Relaxed structures: R-3m Ba3Nb2O8(01-12) on Pm-3m BaSnO3(110)

1 cell of Ba3Nb2O8(01-12) on 2 of BaSnO3(110), with [2-1-10] along [1-10]; the film is strained by +4.2% and −2.9% in the plane and −0.9% along its normal. The learned potential PET-MAD placed the film on the substrate, for up to three pairs of terminations. DFT then relaxed up to 6 Å on each side of the interface, with the rest of the substrate held and the rest of the film rigid, and the same atoms of each slab alone.

The interface (26 Ba, 8 Nb, 74 O and 14 Sn atoms), relaxed in r2SCAN+rVV10:
122
Lattice="0 5.8312 0 -8.2465 0 0 0 0 53.76" pbc="T T F"
O -6.184 4.471 7.41
O -2.061 4.471 7.41
Ba -8.245 5.684 8.418
Ba -4.122 5.684 8.418
O -8.245 2.621 8.562
O -4.122 2.621 8.562
Sn -6.183 2.974 8.659
Sn -2.06 2.974 8.659
O -6.185 1.304 9.857
O -2.061 1.304 9.857
O -6.188 4.23 10.23
O -2.065 4.23 10.23
O -4.124 0.017 11.489
O -0.001 0.017 11.489
Ba -4.126 2.889 11.54
Ba -0.003 2.889 11.54
Sn -6.185 5.826 11.493
Sn -2.062 5.826 11.493
O -6.185 1.458 12.962
O -2.062 1.458 12.962
O -6.185 4.373 12.962
O -2.062 4.373 12.962
Ba -4.123 0 14.42
Ba 0 0 14.42
Sn -6.185 2.916 14.42
O -4.123 2.916 14.42
Sn -2.062 2.916 14.42
O 0 2.916 14.42
O -6.185 1.458 15.878
O -2.062 1.458 15.878
O -6.185 4.373 15.878
O -2.062 4.373 15.878
Sn -6.185 0 17.335
O -4.123 0 17.335
Sn -2.062 0 17.335
O 0 0 17.335
Ba -4.123 2.916 17.335
Ba 0 2.916 17.335
O -6.185 1.458 18.793
O -2.062 1.458 18.793
O -6.185 4.373 18.793
O -2.062 4.373 18.793
Ba -4.123 0 20.251
Ba 0 0 20.251
Sn -6.185 2.916 20.251
O -4.123 2.916 20.251
Sn -2.062 2.916 20.251
O 0 2.916 20.251
O -6.185 1.458 21.709
O -2.062 1.458 21.709
O -6.185 4.373 21.709
O -2.062 4.373 21.709
O -4.133 0.019 23.148
Ba -4.088 2.907 23.14
Sn -6.185 0.003 23.157
Sn -2.064 0 23.169
Ba -0.035 2.91 23.162
O -8.238 5.823 23.156
O -2.027 1.438 24.608
O -6.173 4.383 24.583
O -2.068 4.354 24.592
O -6.22 1.345 24.761
O -4.126 2.784 25.934
O -8.239 2.862 26.023
Sn -6.164 2.956 25.968
Sn -2.097 2.906 26.086
Ba -0.071 5.812 26.138
Ba -4.083 5.764 26.156
O -2.018 4.449 27.443
O -1.955 1.407 27.46
O -6.161 3.816 27.696
O -4.116 0.169 28.773
Ba -0.209 3.1 28.817
Nb -2.33 0.222 29.106
O -8.117 0.429 29.162
Ba -4.502 3.13 29.809
O -2.131 4.601 30.284
O -2.309 1.603 30.358
O -6.971 4.029 30.733
Nb -7.231 0.019 30.814
O -5.658 0.868 31.269
O -0.193 0.32 32.176
Ba -1.043 3.167 32.245
O -4.016 3.372 32.495
Ba -3.277 0.275 32.673
O -7.112 3.214 33.494
Nb -5.321 3.213 33.861
O -1.69 1.762 34.559
O -1.668 4.717 34.558
Ba -7.526 0.321 34.75
O -5.127 1.732 34.944
O -5.136 4.684 34.959
Nb -1.487 3.237 35.647
O -8.054 3.232 36.435
Ba -3.523 0.309 36.636
O -2.857 3.244 36.895
O -6.324 0.31 37.246
Ba -5.659 3.221 37.509
O -1.132 0.272 37.715
Nb -7.695 0.298 38.495
O -4.041 1.801 39.192
O -4.063 4.677 39.192
Ba -1.653 3.237 39.384
O -7.509 1.769 39.592
O -7.501 4.647 39.578
Nb -3.861 0.321 40.281
O -2.167 0.212 40.998
Ba -5.88 3.223 41.215
O -5.219 0.343 41.568
O -0.503 3.129 41.937
Ba -8.082 0.223 42.147
O -3.47 3.002 42.203
Nb -1.893 3.088 43.165
O -6.399 4.353 43.622
Ba -4.113 0.294 43.97
O -1.672 1.536 44.141
O -1.756 4.648 44.171
O -6.764 1.34 44.306
Nb -6.249 3.04 44.942
O -4.471 2.798 45.264
Ba -0.217 0.038 45.773
O -7.329 3.609 46.334

The strained slab of R-3m Ba3Nb2O8(01-12) alone (12 Ba, 8 Nb and 32 O atoms), relaxed in r2SCAN+rVV10:
52
Lattice="0 5.8312 0 -8.2465 0 0 0 0 32" pbc="T T F"
O -1.186 5.742 6.744
Ba -0.227 3.398 7.25
O -4.111 5.751 7.601
Nb -2.404 0.378 8.038
O -2.19 2.203 8.529
O -6.89 2.026 8.834
O -7.109 4.746 8.956
Ba -4.552 3.594 9.099
O -2.095 5.091 9.493
Nb -6.791 0.492 9.866
O -5.16 0.315 10.735
Ba -0.552 3.384 10.911
O -8.131 0.622 11.141
O -3.416 3.282 11.5
Ba -2.751 0.444 11.827
O -6.473 3.352 12.059
Nb -4.779 3.353 12.777
O -1.147 1.901 13.475
O -1.126 4.856 13.474
Ba -6.983 0.46 13.666
O -4.585 1.871 13.86
O -4.593 4.823 13.875
Nb -0.945 3.376 14.563
O -7.512 3.371 15.351
Ba -2.981 0.448 15.551
O -2.315 3.383 15.811
O -5.782 0.449 16.161
Ba -5.116 3.36 16.424
O -0.59 0.411 16.631
Nb -7.153 0.437 17.41
O -3.499 1.94 18.108
O -3.521 4.816 18.108
Ba -1.11 3.376 18.3
O -6.967 1.908 18.508
O -6.958 4.786 18.494
Nb -3.318 0.46 19.197
O -1.624 0.351 19.914
Ba -5.338 3.362 20.131
O -4.677 0.482 20.484
O -8.207 3.268 20.853
Ba -7.54 0.362 21.062
O -2.928 3.141 21.119
Nb -1.351 3.227 22.081
O -5.856 4.492 22.538
Ba -3.571 0.433 22.886
O -1.13 1.675 23.057
O -1.213 4.787 23.087
O -6.221 1.479 23.221
Nb -5.707 3.179 23.858
O -3.929 2.937 24.18
Ba -7.921 0.177 24.689
O -6.787 3.748 25.249
